Relaxed surfaces of AgSO4 (Pnma)

Miller indices refer to the conventional cell with roughly a = 8.9 Å, b = 7.3 Å, c = 5.0 Å. A slab's termination, or an adsorbate's site, needn't be the most stable one. Unless it was free, the lattice is the bulk crystal's, which may come from another functional.

A (011) slab (8 Ag, 32 O and 8 S atoms), relaxed in r2SCAN with the first 22 atoms held:
48
Lattice="8.7162 0 0 0 8.8903 0 0 0 22.7551" pbc="T T F"
O 7.488 2.438 8.422
O 5.586 6.884 8.422
O 1.174 4.252 8.848
O 3.184 8.697 8.848
S 2.712 4.303 8.921
S 1.646 8.748 8.921
O 3.13 2.9 9.081
O 1.228 7.345 9.081
O 1.237 0.657 10.062
Ag 0 2.926 10.128
O 3.121 5.102 10.062
Ag 4.358 7.371 10.128
O 5.595 0.75 10.194
O 7.48 5.195 10.194
O 5.586 2.952 11.175
O 7.488 7.397 11.175
S 6.004 1.549 11.335
S 7.071 5.994 11.335
O 7.542 1.6 11.408
O 5.532 6.045 11.408
O 1.228 3.414 11.834
O 3.13 7.859 11.834
O 5.466 6.621 5.989
O 7.775 2.487 6.052
Ag 7.953 0.482 6.673
O 5.705 8.853 6.934
O 5.585 2.987 7.05
S 5.96 7.362 7.095
O 7.539 7.371 7.098
S 7.048 3.14 7.182
O 7.346 4.578 7.156
O 1.251 0.446 7.626
O 3.108 4.885 7.66
Ag 4.406 1.475 8.035
Ag 8.714 5.89 8.109
Ag 4.376 4.418 12.187
Ag 0.054 8.812 12.209
O 5.612 0.956 12.63
O 7.472 5.416 12.595
O 2.957 5.722 13.095
S 2.71 7.167 13.085
S 1.604 2.929 13.159
O 3.181 2.914 13.154
O 1.347 1.438 13.313
O 1.26 7.382 13.278
Ag 3.602 0.918 13.587
O 3.496 7.792 14.192
O 1.108 3.667 14.266

A (011) slab with H2O added as an adsorbate (8 Ag, 2 H, 33 O and 8 S atoms), relaxed in r2SCAN with the first 15 atoms held:
51
Lattice="8.7162 0 0 0 8.8903 0 0 0 22.7551" pbc="T T F"
O 5.466 6.621 5.989
O 7.775 2.487 6.052
Ag 7.953 0.482 6.673
O 5.705 8.853 6.934
O 5.585 2.987 7.05
S 5.96 7.362 7.095
O 7.539 7.371 7.098
S 7.048 3.14 7.182
O 7.346 4.578 7.156
O 1.251 0.446 7.626
O 3.108 4.885 7.66
Ag 4.406 1.475 8.035
Ag 8.714 5.89 8.109
O 7.488 2.438 8.422
O 5.586 6.884 8.422
O 1.148 4.235 8.891
S 2.72 4.28 8.901
S 1.655 8.738 8.904
O 3.192 8.738 8.866
O 1.303 7.306 9.025
O 3.077 2.842 9.061
O 1.174 0.612 10.043
O 3.149 5.013 10.089
Ag 4.316 7.323 10.106
Ag 8.708 2.94 10.159
O 5.558 0.7 10.3
O 7.553 5.267 10.34
O 5.62 2.937 11.173
O 7.428 7.505 11.217
S 6.028 1.542 11.387
O 7.564 1.568 11.431
O 5.519 6.09 11.438
S 7.08 6.072 11.457
O 2.816 7.668 11.64
O 0.988 3.481 12.002
Ag 4.395 4.428 12.23
Ag 0.035 8.813 12.251
O 5.661 1.009 12.726
O 7.482 5.603 12.759
O 3.136 2.868 12.981
S 2.601 7.093 12.997
O 2.772 5.647 13.061
S 1.584 2.902 13.2
Ag 3.584 0.864 13.348
O 1.358 1.393 13.297
O 1.219 7.437 13.402
O 3.598 7.725 13.924
H 6.3 5.069 14.128
O 1.24 3.552 14.417
O 5.443 4.723 14.427
H 5.007 5.454 14.875

A (011) slab with H2O added as an adsorbate (8 Ag, 2 H, 33 O and 8 S atoms), relaxed in r2SCAN with the first 15 atoms held:
51
Lattice="8.7162 0 0 0 8.8903 0 0 0 22.7551" pbc="T T F"
O 5.466 6.621 5.989
O 7.775 2.487 6.052
Ag 7.953 0.482 6.673
O 5.705 8.853 6.934
O 5.585 2.987 7.05
S 5.96 7.362 7.095
O 7.539 7.371 7.098
S 7.048 3.14 7.182
O 7.346 4.578 7.156
O 1.251 0.446 7.626
O 3.108 4.885 7.66
Ag 4.406 1.475 8.035
Ag 8.714 5.89 8.109
O 7.488 2.438 8.422
O 5.586 6.884 8.422
S 2.721 4.24 8.877
O 1.385 7.26 8.948
S 1.651 8.718 8.896
O 3.188 8.772 8.89
O 2.987 2.792 8.988
O 1.184 4.321 9.02
O 1.102 0.533 10.038
O 3.322 4.936 10.065
Ag 4.383 7.408 10.13
O 5.607 0.719 10.161
Ag 8.676 2.925 10.196
O 7.396 5.111 10.174
O 5.377 2.938 10.992
O 7.771 7.312 10.983
S 5.885 1.563 11.318
S 7.124 6.003 11.301
O 5.637 6.25 11.445
O 7.407 1.689 11.481
O 2.933 7.765 11.658
O 1.359 3.099 11.89
Ag 4.121 4.32 11.915
Ag 8.612 8.777 12.228
O 5.403 1.026 12.578
O 7.55 5.447 12.584
O 2.711 5.585 12.805
S 2.633 7.074 12.941
S 1.23 2.732 13.31
H 8.574 4.385 13.349
O 1.215 7.361 13.277
H 5.901 4.465 13.439
O 0.739 1.36 13.533
O 5.039 4.033 13.592
Ag 3.579 0.894 13.984
O 2.502 2.878 14.007
O 0.213 3.687 13.97
O 3.526 7.552 14.002

A (011) slab with H2O added as an adsorbate (8 Ag, 2 H, 33 O and 8 S atoms), relaxed in r2SCAN with the first 15 atoms held:
51
Lattice="8.7162 0 0 0 8.8903 0 0 0 22.7551" pbc="T T F"
O 5.466 6.621 5.989
O 7.775 2.487 6.052
Ag 7.953 0.482 6.673
O 5.705 8.853 6.934
O 5.585 2.987 7.05
S 5.96 7.362 7.095
O 7.539 7.371 7.098
S 7.048 3.14 7.182
O 7.346 4.578 7.156
O 1.251 0.446 7.626
O 3.108 4.885 7.66
Ag 4.406 1.475 8.035
Ag 8.714 5.89 8.109
O 7.488 2.438 8.422
O 5.586 6.884 8.422
O 1.144 4.218 8.874
S 2.714 4.28 8.898
S 1.655 8.735 8.904
O 3.196 8.744 8.86
O 1.324 7.295 9.005
O 3.088 2.845 9.068
O 1.172 0.591 10.05
O 3.12 5.019 10.09
Ag 4.325 7.34 10.091
Ag 0.004 2.918 10.162
O 7.543 5.216 10.309
O 5.531 0.746 10.366
O 5.675 2.988 11.233
O 7.522 7.445 11.2
S 6.049 1.578 11.437
S 7.097 6.036 11.427
O 5.532 6.109 11.395
O 7.58 1.559 11.46
O 2.841 7.619 11.631
O 1.038 3.521 11.972
Ag 4.389 4.457 12.16
Ag 8.708 8.806 12.418
O 7.429 5.523 12.734
O 5.672 1.071 12.786
O 3.15 2.945 13.041
S 2.72 7.117 13.023
S 1.584 2.969 13.206
O 2.959 5.674 13.159
Ag 3.576 0.94 13.347
O 1.371 1.461 13.316
O 1.359 7.428 13.484
O 3.749 7.814 13.865
H 7.42 7.018 14.098
H 6.414 8.172 14.132
O 7.342 7.965 14.285
O 1.198 3.642 14.395

A (011) slab with H2O added as an adsorbate (8 Ag, 2 H, 33 O and 8 S atoms), relaxed in r2SCAN with the first 15 atoms held:
51
Lattice="8.7162 0 0 0 8.8903 0 0 0 22.7551" pbc="T T F"
O 5.466 6.621 5.989
O 7.775 2.487 6.052
Ag 7.953 0.482 6.673
O 5.705 8.853 6.934
O 5.585 2.987 7.05
S 5.96 7.362 7.095
O 7.539 7.371 7.098
S 7.048 3.14 7.182
O 7.346 4.578 7.156
O 1.251 0.446 7.626
O 3.108 4.885 7.66
Ag 4.406 1.475 8.035
Ag 8.714 5.89 8.109
O 7.488 2.438 8.422
O 5.586 6.884 8.422
O 1.144 4.222 8.874
S 2.715 4.289 8.903
S 1.664 8.735 8.9
O 3.199 8.734 8.858
O 1.31 7.303 9.026
O 3.102 2.861 9.086
O 1.186 0.605 10.041
O 3.11 5.046 10.087
Ag 4.34 7.341 10.121
Ag 0.005 2.948 10.176
O 5.523 0.758 10.296
O 7.545 5.218 10.313
O 5.69 2.968 11.254
O 7.401 7.426 11.261
S 6.049 1.543 11.397
O 7.58 1.53 11.395
O 5.492 6.028 11.394
S 7.058 5.982 11.457
O 2.996 7.747 11.773
O 1.124 3.539 11.966
Ag 4.348 4.386 12.15
Ag 0.079 8.708 12.17
O 5.697 0.974 12.719
O 7.4 5.456 12.746
O 1.378 1.32 13.015
O 3.203 2.808 13.004
S 1.637 2.786 13.108
O 2.905 5.658 13.095
S 2.746 7.12 13.095
O 1.361 7.458 13.489
Ag 3.818 0.888 13.782
O 3.718 7.667 14.097
O 1.251 3.295 14.397
H 2.021 1.916 15.482
H 2.025 0.378 15.68
O 2.605 1.15 15.663

A (011) slab with NH3 added as an adsorbate (8 Ag, 3 H, 1 N, 32 O and 8 S atoms), relaxed in r2SCAN with the first 15 atoms held:
52
Lattice="8.7162 0 0 0 8.8903 0 0 0 22.7551" pbc="T T F"
O 5.466 6.621 5.989
O 7.775 2.487 6.052
Ag 7.953 0.482 6.673
O 5.705 8.853 6.934
O 5.585 2.987 7.05
S 5.96 7.362 7.095
O 7.539 7.371 7.098
S 7.048 3.14 7.182
O 7.346 4.578 7.156
O 1.251 0.446 7.626
O 3.108 4.885 7.66
Ag 4.406 1.475 8.035
Ag 8.714 5.89 8.109
O 7.488 2.438 8.422
O 5.586 6.884 8.422
O 1.145 4.223 8.875
S 2.716 4.29 8.902
S 1.666 8.733 8.898
O 3.2 8.734 8.857
O 1.314 7.299 9.021
O 3.103 2.862 9.086
O 1.185 0.599 10.041
O 3.113 5.047 10.086
Ag 4.342 7.341 10.122
Ag 0.007 2.947 10.173
O 5.504 0.765 10.318
O 7.55 5.224 10.323
O 5.701 2.983 11.262
O 7.392 7.425 11.295
O 7.577 1.531 11.391
S 6.051 1.555 11.406
O 5.489 6.022 11.399
S 7.055 5.977 11.469
O 2.993 7.741 11.765
O 1.163 3.532 11.931
Ag 4.337 4.375 12.145
Ag 0.103 8.704 12.165
O 5.701 1 12.737
O 7.392 5.439 12.756
O 1.357 1.333 13.026
O 3.203 2.805 13.037
S 1.634 2.793 13.106
O 2.903 5.655 13.089
S 2.793 7.122 13.098
O 1.438 7.508 13.556
Ag 3.886 0.897 13.856
O 3.826 7.633 14.057
O 1.22 3.336 14.37
H 1.906 0.119 15.341
H 1.995 1.769 15.543
N 2.526 0.897 15.552
H 2.97 0.748 16.451

A (011) slab with NH3 added as an adsorbate (8 Ag, 3 H, 1 N, 32 O and 8 S atoms, net moment 2 μB), relaxed in r2SCAN with the first 15 atoms held:
52
Lattice="8.7162 0 0 0 8.8903 0 0 0 22.7551" pbc="T T F"
O 5.466 6.621 5.989
O 7.775 2.487 6.052
Ag 7.953 0.482 6.673
O 5.705 8.853 6.934
O 5.585 2.987 7.05
S 5.96 7.362 7.095
O 7.539 7.371 7.098
S 7.048 3.14 7.182
O 7.346 4.578 7.156
O 1.251 0.446 7.626
O 3.108 4.885 7.66
Ag 4.406 1.475 8.035
Ag 8.714 5.89 8.109
O 7.488 2.438 8.422
O 5.586 6.884 8.422
S 2.716 4.244 8.879
S 1.658 8.722 8.893
O 3.197 8.749 8.864
O 3.01 2.795 8.995
O 1.16 4.276 8.952
O 1.361 7.274 8.968
O 1.15 0.565 10.036
O 3.24 4.937 10.082
Ag 4.32 7.355 10.093
Ag 8.671 2.951 10.198
O 7.417 5.202 10.203
O 5.489 0.646 10.439
O 7.654 7.454 10.944
O 5.584 2.965 11.058
S 7.088 6.109 11.301
S 5.959 1.588 11.435
O 5.577 6.283 11.409
O 7.492 1.597 11.493
O 2.776 7.593 11.594
O 1.341 3.186 11.838
Ag 4.156 4.313 11.979
Ag 8.686 8.762 12.194
O 7.521 5.653 12.604
O 5.544 1.243 12.818
S 2.543 7.045 12.95
O 2.773 5.6 13.061
S 1.268 2.727 13.247
O 1.256 1.166 13.258
O 1.123 7.305 13.296
Ag 3.46 0.941 13.525
H 6.171 4.758 13.623
O 2.633 2.951 13.831
N 5.336 4.188 13.791
O 3.457 7.734 13.909
O 0.185 3.246 14.013
H 5.615 3.229 13.968
H 4.775 4.552 14.551

A (011) slab with NH3 added as an adsorbate (8 Ag, 3 H, 1 N, 32 O and 8 S atoms), relaxed in r2SCAN with the first 15 atoms held:
52
Lattice="8.7162 0 0 0 8.8903 0 0 0 22.7551" pbc="T T F"
O 5.466 6.621 5.989
O 7.775 2.487 6.052
Ag 7.953 0.482 6.673
O 5.705 8.853 6.934
O 5.585 2.987 7.05
S 5.96 7.362 7.095
O 7.539 7.371 7.098
S 7.048 3.14 7.182
O 7.346 4.578 7.156
O 1.251 0.446 7.626
O 3.108 4.885 7.66
Ag 4.406 1.475 8.035
Ag 8.714 5.89 8.109
O 7.488 2.438 8.422
O 5.586 6.884 8.422
O 1.155 4.241 8.876
S 2.729 4.278 8.899
S 1.679 8.7 8.875
O 3.197 8.756 8.894
O 3.066 2.832 9.049
O 1.368 7.263 8.969
O 1.143 0.526 10.048
Ag 0.023 2.974 10.13
O 3.156 5 10.09
O 7.536 5.165 10.227
Ag 4.306 7.321 10.159
O 5.432 0.755 10.486
O 7.49 7.444 10.998
O 5.641 3.065 11.111
O 7.571 1.648 11.303
S 7.129 6.035 11.322
S 6.077 1.682 11.401
O 5.569 6.071 11.376
O 2.803 7.428 11.815
O 1.258 3.449 11.851
Ag 0.324 8.646 11.963
Ag 4.454 4.426 12.2
O 7.564 5.604 12.629
O 5.833 1.314 12.835
O 1.536 1.324 13.101
S 1.665 2.841 13.117
O 3.233 2.926 13.143
Ag 3.782 0.927 13.337
S 3.045 7.08 13.258
O 3.305 5.637 13.444
O 4.279 7.819 13.698
H 7.114 8.783 13.742
H 7.824 7.252 13.779
N 7.985 8.259 13.776
O 1.889 7.47 14.033
O 1.098 3.416 14.288
H 8.581 8.54 14.543

A (011) slab (8 Ag, 32 O and 8 S atoms), relaxed in r2SCAN with the first 15 atoms held:
48
Lattice="8.7162 0 0 0 8.8903 0 0 0 22.7551" pbc="T T F"
O 5.466 6.621 5.989
O 7.775 2.487 6.052
Ag 7.953 0.482 6.673
O 5.705 8.853 6.934
O 5.585 2.987 7.05
S 5.96 7.362 7.095
O 7.539 7.371 7.098
S 7.048 3.14 7.182
O 7.346 4.578 7.156
O 1.251 0.446 7.626
O 3.108 4.885 7.66
Ag 4.406 1.475 8.035
Ag 8.714 5.89 8.109
O 7.488 2.438 8.422
O 5.586 6.884 8.422
O 1.143 4.222 8.875
S 2.715 4.282 8.899
S 1.662 8.734 8.9
O 3.2 8.736 8.854
O 1.316 7.3 9.013
O 3.09 2.847 9.07
O 1.187 0.6 10.045
O 3.12 5.02 10.09
Ag 4.327 7.332 10.1
Ag 8.713 2.931 10.164
O 7.542 5.252 10.306
O 5.491 0.775 10.4
O 7.444 7.463 11.242
O 5.733 2.999 11.302
O 7.596 1.526 11.435
O 5.507 6.081 11.406
S 6.064 1.571 11.471
S 7.074 6.027 11.451
O 2.831 7.629 11.633
O 1.1 3.458 11.954
Ag 4.384 4.428 12.184
Ag 0.072 8.759 12.262
O 7.42 5.5 12.739
O 5.724 1.047 12.818
S 2.662 7.079 13.004
O 3.185 2.887 13.072
O 2.873 5.631 13.097
S 1.616 2.89 13.194
O 1.407 1.377 13.271
Ag 3.625 0.872 13.382
O 1.278 7.387 13.423
O 3.66 7.739 13.902
O 1.195 3.534 14.388
